Relaxed structures: P6/mmm LaZn5(0001) on Pnma GeSe(100)

4 cells of LaZn5(0001) on 6 of GeSe(100), with [1-100] along [001]; the film is strained by +5.0% and −2.4% in the plane and −0.9% along its normal. The learned potential PET-MAD placed the film on the substrate, for up to three pairs of terminations. DFT then relaxed up to 6 Å on each side of the interface, with the rest of the substrate held and the rest of the film rigid, and the same atoms of each slab alone.

The interface (60 Ge, 12 La, 60 Se and 60 Zn atoms), relaxed in r2SCAN+rVV10:
192
Lattice="0 9.1422 0 -11.3563 0 0 0 0 51.2" pbc="T T F"
Ge -8.523 2.819 6.79
Ge -4.737 2.819 6.79
Ge -0.952 2.819 6.79
Ge -8.523 7.391 6.79
Ge -4.737 7.391 6.79
Ge -0.952 7.391 6.79
Se -10.413 4.536 7.002
Se -6.628 4.536 7.002
Se -2.842 4.536 7.002
Se -10.413 9.107 7.002
Se -6.628 9.107 7.002
Se -2.842 9.107 7.002
Se -8.519 2.262 9.263
Se -4.734 2.262 9.263
Se -0.948 2.262 9.263
Se -8.519 6.833 9.263
Se -4.734 6.833 9.263
Se -0.948 6.833 9.263
Ge -10.412 0.552 9.479
Ge -6.627 0.552 9.479
Ge -2.841 0.552 9.479
Ge -10.412 5.123 9.479
Ge -6.627 5.123 9.479
Ge -2.841 5.123 9.479
Ge -8.517 4.04 12.306
Ge -4.732 4.04 12.306
Ge -0.946 4.04 12.306
Ge -8.517 8.611 12.306
Ge -4.732 8.611 12.306
Ge -0.946 8.611 12.306
Se -10.41 2.337 12.574
Se -6.625 2.337 12.574
Se -2.839 2.337 12.574
Se -10.41 6.908 12.574
Se -6.625 6.908 12.574
Se -2.839 6.908 12.574
Se -8.517 0.052 14.803
Se -4.732 0.052 14.803
Se -0.946 0.052 14.803
Se -8.517 4.623 14.803
Se -4.732 4.623 14.803
Se -0.946 4.623 14.803
Ge -10.41 1.754 15.071
Ge -6.625 1.754 15.071
Ge -2.839 1.754 15.071
Ge -10.41 6.325 15.071
Ge -6.625 6.325 15.071
Ge -2.839 6.325 15.071
Ge -8.517 2.817 17.759
Ge -4.732 2.817 17.759
Ge -0.946 2.817 17.759
Ge -8.517 7.388 17.759
Ge -4.732 7.388 17.759
Ge -0.946 7.388 17.759
Se -10.41 4.519 18.026
Se -6.625 4.519 18.026
Se -2.839 4.519 18.026
Se -10.41 9.091 18.026
Se -6.625 9.091 18.026
Se -2.839 9.091 18.026
Se -8.517 2.234 20.255
Se -4.732 2.234 20.255
Se -0.946 2.234 20.255
Se -8.517 6.805 20.255
Se -4.732 6.805 20.255
Se -0.946 6.805 20.255
Ge -10.41 0.531 20.523
Ge -6.625 0.531 20.523
Ge -2.839 0.531 20.523
Ge -10.41 5.103 20.523
Ge -6.625 5.103 20.523
Ge -2.839 5.103 20.523
Ge -8.517 4.04 23.211
Ge -4.732 4.04 23.211
Ge -0.946 4.04 23.211
Ge -8.517 8.611 23.211
Ge -4.732 8.611 23.211
Ge -0.946 8.611 23.211
Se -10.41 2.337 23.479
Se -6.625 2.337 23.479
Se -2.839 2.337 23.479
Se -10.41 6.908 23.479
Se -6.625 6.908 23.479
Se -2.839 6.908 23.479
Se -8.517 0.052 25.707
Se -4.732 0.052 25.707
Se -0.946 0.052 25.707
Se -8.517 4.623 25.707
Se -4.732 4.623 25.707
Se -0.946 4.623 25.707
Ge -10.41 1.754 25.975
Ge -6.625 1.754 25.975
Ge -2.839 1.754 25.975
Ge -10.41 6.325 25.975
Ge -6.625 6.325 25.975
Ge -2.839 6.325 25.975
Ge -8.52 7.859 28.183
Ge -8.523 2.976 28.507
Ge -4.865 7.638 28.577
Ge -0.823 7.635 28.567
Ge -4.651 3.026 28.747
Ge -1.03 3.034 28.746
Se -2.84 0.055 28.928
Se -10.409 4.625 28.947
Se -2.843 4.821 28.907
Se -10.373 0.146 28.979
Se -6.674 0.146 28.986
Se -6.627 4.62 28.958
Se -8.53 2.458 31.21
Se -4.805 6.957 31.169
Se -0.878 6.951 31.163
Se -4.646 2.481 31.277
Se -1.027 2.493 31.283
Ge -2.833 0.786 31.405
Ge -2.841 5.405 31.428
Ge -6.506 5.046 31.544
Ge -10.532 5.044 31.55
Se -8.51 6.605 31.681
Ge -9.992 0.745 32.175
Ge -7.072 0.768 32.208
La -2.834 3.357 33.796
Zn -2.925 0.21 34.015
Zn -11.345 1.987 34.036
Zn -5.681 1.97 34.025
La -8.521 3.425 34.047
La -5.705 7.894 34.01
La -0.123 7.926 34.014
Zn -5.654 4.754 34.101
Zn -0.021 4.781 34.105
Zn -2.908 6.413 34.102
Zn -8.571 0.266 34.227
Zn -8.603 6.564 34.154
Zn -1.465 1.092 36.022
Zn -4.295 1.082 36.05
Zn -5.73 3.33 36.137
Zn -0.037 3.34 36.138
Zn -4.29 5.63 36.131
Zn -1.463 5.634 36.107
Zn -9.992 5.658 36.114
Zn -7.116 5.656 36.082
Zn -2.873 7.938 36.115
Zn -9.974 1.099 36.184
Zn -7.133 1.096 36.169
Zn -8.546 7.948 36.175
Zn -2.867 0.279 38.146
Zn -8.546 0.253 38.219
Zn -5.683 1.882 38.184
Zn -0.091 1.884 38.178
La -8.563 3.346 38.183
La -2.885 3.365 38.178
Zn -5.723 4.82 38.166
Zn -0.053 4.824 38.171
Zn -8.544 6.435 38.169
Zn -2.865 6.457 38.175
La -5.704 7.929 38.175
La -0.032 7.93 38.176
Zn -5.714 3.351 40.239
Zn -0.035 3.351 40.239
Zn -8.553 7.923 40.239
Zn -2.875 7.923 40.239
Zn -9.976 1.067 40.267
Zn -7.135 1.065 40.267
Zn -4.297 1.067 40.267
Zn -1.456 1.065 40.267
Zn -9.973 5.636 40.267
Zn -7.136 5.638 40.267
Zn -4.295 5.636 40.267
Zn -1.458 5.638 40.267
Zn -8.557 0.231 42.285
Zn -2.879 0.231 42.285
Zn -5.716 1.902 42.287
Zn -0.038 1.902 42.287
Zn -5.718 4.802 42.285
Zn -0.04 4.802 42.285
Zn -8.555 6.473 42.287
Zn -2.877 6.473 42.287
La -8.554 3.353 42.364
La -2.876 3.353 42.364
La -5.715 7.924 42.364
La -0.037 7.924 42.364
Zn -9.971 1.071 44.381
Zn -7.139 1.063 44.38
Zn -4.293 1.071 44.381
Zn -1.461 1.063 44.38
Zn -9.978 5.634 44.38
Zn -7.132 5.642 44.381
Zn -4.3 5.634 44.38
Zn -1.454 5.642 44.381
Zn -5.712 3.349 44.464
Zn -0.034 3.349 44.464
Zn -8.551 7.92 44.464
Zn -2.873 7.92 44.464

The strained slab of P6/mmm LaZn5(0001) alone (12 La and 60 Zn atoms), relaxed in r2SCAN+rVV10:
72
Lattice="0 9.1422 0 -11.3563 0 0 0 0 24" pbc="T T F"
Zn -8.743 0.209 6.768
Zn -3.065 0.212 6.768
Zn -11.214 1.938 6.766
Zn -5.533 1.937 6.766
La -8.414 3.357 6.817
La -2.736 3.36 6.817
Zn -11.211 4.78 6.767
Zn -5.536 4.78 6.767
Zn -8.743 6.506 6.767
Zn -3.065 6.509 6.767
La -5.864 7.93 6.819
La -0.186 7.93 6.82
Zn -7.138 1.072 8.777
Zn -1.46 1.074 8.777
Zn -7.14 5.643 8.777
Zn -1.46 5.644 8.777
Zn -9.98 1.071 8.902
Zn -4.3 1.073 8.904
Zn -5.726 3.359 8.885
Zn -0.049 3.359 8.885
Zn -9.976 5.642 8.903
Zn -4.3 5.645 8.903
Zn -8.552 7.93 8.885
Zn -2.873 7.93 8.885
Zn -8.528 0.269 10.92
Zn -2.85 0.269 10.921
Zn -5.75 1.879 10.92
Zn -0.071 1.878 10.921
La -8.581 3.358 10.919
La -2.902 3.359 10.92
Zn -5.751 4.84 10.921
Zn -0.072 4.84 10.92
Zn -8.527 6.448 10.921
Zn -2.849 6.449 10.92
La -5.698 7.931 10.919
La -0.019 7.93 10.918
Zn -9.979 1.075 13.01
Zn -7.138 1.073 13.01
Zn -4.301 1.075 13.01
Zn -1.46 1.073 13.01
Zn -5.717 3.359 12.982
Zn -0.039 3.359 12.982
Zn -9.977 5.644 13.01
Zn -7.14 5.646 13.01
Zn -4.299 5.644 13.01
Zn -1.462 5.646 13.01
Zn -8.556 7.93 12.982
Zn -2.878 7.93 12.982
Zn -8.56 0.239 15.029
Zn -2.882 0.239 15.029
Zn -5.72 1.91 15.03
Zn -0.041 1.91 15.03
Zn -5.721 4.81 15.029
Zn -0.043 4.81 15.029
Zn -8.559 6.481 15.03
Zn -2.881 6.481 15.03
La -8.557 3.361 15.108
La -2.879 3.361 15.108
La -5.718 7.932 15.108
La -0.04 7.932 15.108
Zn -9.975 1.079 17.125
Zn -7.142 1.071 17.123
Zn -4.297 1.079 17.125
Zn -1.464 1.071 17.123
Zn -9.981 5.642 17.123
Zn -4.303 5.642 17.123
Zn -7.136 5.65 17.125
Zn -1.458 5.65 17.125
Zn -5.715 3.357 17.207
Zn -0.037 3.357 17.207
Zn -8.554 7.928 17.207
Zn -2.876 7.928 17.207

The interface (60 Ge, 12 La, 60 Se and 60 Zn atoms), relaxed in r2SCAN+rVV10:
192
Lattice="0 9.1422 0 -11.3563 0 0 0 0 50.4" pbc="T T F"
Ge -8.523 2.819 6.591
Ge -4.737 2.819 6.591
Ge -0.952 2.819 6.591
Ge -8.523 7.391 6.591
Ge -4.737 7.391 6.591
Ge -0.952 7.391 6.591
Se -10.413 4.536 6.803
Se -6.628 4.536 6.803
Se -2.842 4.536 6.803
Se -10.413 9.107 6.803
Se -6.628 9.107 6.803
Se -2.842 9.107 6.803
Se -8.519 2.262 9.064
Se -4.734 2.262 9.064
Se -0.948 2.262 9.064
Se -8.519 6.833 9.064
Se -4.734 6.833 9.064
Se -0.948 6.833 9.064
Ge -10.412 0.552 9.279
Ge -6.627 0.552 9.279
Ge -2.841 0.552 9.279
Ge -10.412 5.123 9.279
Ge -6.627 5.123 9.279
Ge -2.841 5.123 9.279
Ge -8.517 4.04 12.107
Ge -4.732 4.04 12.107
Ge -0.946 4.04 12.107
Ge -8.517 8.611 12.107
Ge -4.732 8.611 12.107
Ge -0.946 8.611 12.107
Se -10.41 2.337 12.375
Se -6.625 2.337 12.375
Se -2.839 2.337 12.375
Se -10.41 6.908 12.375
Se -6.625 6.908 12.375
Se -2.839 6.908 12.375
Se -8.517 0.052 14.603
Se -4.732 0.052 14.603
Se -0.946 0.052 14.603
Se -8.517 4.623 14.603
Se -4.732 4.623 14.603
Se -0.946 4.623 14.603
Ge -10.41 1.754 14.871
Ge -6.625 1.754 14.871
Ge -2.839 1.754 14.871
Ge -10.41 6.325 14.871
Ge -6.625 6.325 14.871
Ge -2.839 6.325 14.871
Ge -8.517 2.817 17.559
Ge -4.732 2.817 17.559
Ge -0.946 2.817 17.559
Ge -8.517 7.388 17.559
Ge -4.732 7.388 17.559
Ge -0.946 7.388 17.559
Se -10.41 4.519 17.827
Se -6.625 4.519 17.827
Se -2.839 4.519 17.827
Se -10.41 9.091 17.827
Se -6.625 9.091 17.827
Se -2.839 9.091 17.827
Se -8.517 2.234 20.055
Se -4.732 2.234 20.055
Se -0.946 2.234 20.055
Se -8.517 6.805 20.055
Se -4.732 6.805 20.055
Se -0.946 6.805 20.055
Ge -10.41 0.531 20.323
Ge -6.625 0.531 20.323
Ge -2.839 0.531 20.323
Ge -10.41 5.103 20.323
Ge -6.625 5.103 20.323
Ge -2.839 5.103 20.323
Ge -8.517 4.04 23.011
Ge -4.732 4.04 23.011
Ge -0.946 4.04 23.011
Ge -8.517 8.611 23.011
Ge -4.732 8.611 23.011
Ge -0.946 8.611 23.011
Se -10.41 2.337 23.279
Se -6.625 2.337 23.279
Se -2.839 2.337 23.279
Se -10.41 6.908 23.279
Se -6.625 6.908 23.279
Se -2.839 6.908 23.279
Se -8.517 0.052 25.508
Se -4.732 0.052 25.508
Se -0.946 0.052 25.508
Se -8.517 4.623 25.508
Se -4.732 4.623 25.508
Se -0.946 4.623 25.508
Ge -10.41 1.754 25.775
Ge -6.625 1.754 25.775
Ge -2.839 1.754 25.775
Ge -10.41 6.325 25.775
Ge -6.625 6.325 25.775
Ge -2.839 6.325 25.775
Ge -8.505 2.927 28.287
Ge -0.896 2.998 28.322
Ge -1.095 7.539 28.381
Ge -4.692 7.606 28.359
Ge -4.785 2.886 28.588
Se -10.347 4.637 28.602
Se -2.868 4.606 28.646
Se -10.47 0.019 28.742
Se -6.639 0.065 28.736
Se -6.65 4.585 28.654
Se -2.879 0.027 28.874
Ge -8.475 7.5 28.863
Se -0.909 6.64 30.926
Se -0.836 2.677 30.982
Ge -10.607 0.731 31.121
Se -8.596 2.21 31.059
Ge -2.852 5.059 31.113
Se -4.771 6.655 31.088
Ge -10.55 4.705 31.228
Se -4.966 2.793 31.254
Ge -6.559 4.769 31.326
Ge -6.711 0.47 31.409
Se -8.326 7.534 31.586
Ge -2.582 0.179 32.486
Zn -11.236 0.124 33.472
Zn -3.848 2.339 33.543
Zn -9.753 6.706 33.476
Zn -1.149 6.986 33.516
Zn -3.848 7.121 33.506
Zn -5.317 0.146 33.602
Zn -9.445 2.363 33.575
Zn -1.151 2.404 33.6
Zn -7.95 4.66 33.556
Zn -2.443 4.671 33.57
Zn -6.677 6.948 33.626
Zn -6.68 2.368 33.754
La -11.062 4.677 35.523
Zn -10.915 7.825 35.531
La -8.046 0.098 35.618
Zn -10.912 1.538 35.551
Zn -2.59 3.262 35.629
La -5.391 4.707 35.609
Zn -8.253 6.131 35.589
Zn -2.57 6.13 35.61
Zn -5.226 7.787 35.646
La -2.427 0.113 35.681
Zn -5.207 1.609 35.697
Zn -8.228 3.234 35.655
Zn -1.028 2.413 37.637
Zn -9.585 6.984 37.647
Zn -6.749 6.977 37.641
Zn -1.029 6.956 37.63
Zn -11.01 0.106 37.654
Zn -5.318 0.111 37.695
Zn -9.592 2.378 37.662
Zn -6.751 2.393 37.664
Zn -3.885 2.418 37.705
Zn -8.174 4.7 37.676
Zn -2.431 4.691 37.678
Zn -3.892 6.952 37.695
La -8.152 0.115 39.729
La -2.474 0.115 39.729
Zn -10.993 1.596 39.745
Zn -5.315 1.596 39.745
Zn -8.152 3.203 39.745
Zn -2.474 3.203 39.745
La -10.992 4.686 39.729
La -5.313 4.686 39.729
Zn -8.154 6.167 39.745
Zn -2.476 6.167 39.745
Zn -10.991 7.774 39.745
Zn -5.313 7.774 39.745
Zn -11 0.113 41.795
Zn -5.322 0.113 41.795
Zn -9.569 2.397 41.824
Zn -6.738 2.397 41.828
Zn -3.891 2.397 41.824
Zn -1.06 2.397 41.828
Zn -8.161 4.684 41.795
Zn -2.483 4.684 41.795
Zn -9.577 6.968 41.828
Zn -6.73 6.968 41.824
Zn -3.899 6.968 41.828
Zn -1.052 6.968 41.824
La -8.152 0.113 43.854
La -2.474 0.113 43.854
Zn -10.989 1.558 43.892
Zn -5.311 1.558 43.892
Zn -8.152 3.24 43.898
Zn -2.474 3.24 43.898
La -10.991 4.684 43.854
La -5.313 4.684 43.854
Zn -8.15 6.129 43.892
Zn -2.471 6.129 43.892
Zn -10.991 7.811 43.898
Zn -5.313 7.811 43.898

The strained slab of P6/mmm LaZn5(0001) alone (12 La and 60 Zn atoms), relaxed in r2SCAN+rVV10:
72
Lattice="0 9.1422 0 -11.3563 0 0 0 0 24" pbc="T T F"
Zn -11.002 0.119 6.773
Zn -5.324 0.119 6.773
Zn -8.163 4.69 6.773
Zn -2.485 4.69 6.773
Zn -9.583 2.404 6.852
Zn -6.743 2.405 6.852
Zn -3.905 2.404 6.852
Zn -1.065 2.405 6.852
Zn -9.582 6.976 6.852
Zn -6.744 6.975 6.852
Zn -3.904 6.976 6.852
Zn -1.066 6.975 6.852
La -8.163 0.119 8.749
La -2.485 0.119 8.749
La -11.002 4.69 8.749
La -5.324 4.69 8.749
Zn -11.003 1.533 8.939
Zn -5.324 1.533 8.939
Zn -8.163 3.276 8.938
Zn -2.485 3.276 8.938
Zn -8.164 6.104 8.939
Zn -2.485 6.104 8.939
Zn -11.002 7.847 8.938
Zn -5.324 7.847 8.938
Zn -11.003 0.118 11.013
Zn -5.325 0.118 11.013
Zn -9.583 2.404 10.956
Zn -6.744 2.404 10.956
Zn -3.905 2.404 10.956
Zn -1.066 2.404 10.956
Zn -8.164 4.689 11.013
Zn -2.486 4.689 11.013
Zn -9.584 6.975 10.956
Zn -6.744 6.975 10.956
Zn -3.905 6.975 10.956
Zn -1.066 6.975 10.956
La -8.164 0.119 13.04
La -2.485 0.119 13.04
La -11.003 4.69 13.04
La -5.324 4.69 13.04
Zn -11.004 1.601 13.055
Zn -5.326 1.601 13.055
Zn -8.163 3.207 13.056
Zn -2.485 3.207 13.056
Zn -8.165 6.172 13.055
Zn -2.487 6.172 13.055
Zn -11.002 7.778 13.056
Zn -5.324 7.778 13.056
Zn -11.011 0.118 15.105
Zn -5.333 0.118 15.105
Zn -9.58 2.401 15.135
Zn -6.749 2.401 15.138
Zn -3.902 2.401 15.135
Zn -1.071 2.401 15.138
Zn -8.172 4.689 15.105
Zn -2.494 4.689 15.105
Zn -9.588 6.973 15.138
Zn -6.741 6.973 15.135
Zn -3.91 6.973 15.138
Zn -1.063 6.973 15.135
La -8.163 0.118 17.165
La -2.485 0.118 17.165
Zn -11 1.563 17.203
Zn -5.322 1.563 17.203
Zn -8.163 3.245 17.208
Zn -2.485 3.245 17.208
La -11.002 4.689 17.165
La -5.324 4.689 17.165
Zn -8.161 6.134 17.203
Zn -2.482 6.134 17.203
Zn -11.002 7.816 17.208
Zn -5.324 7.816 17.208
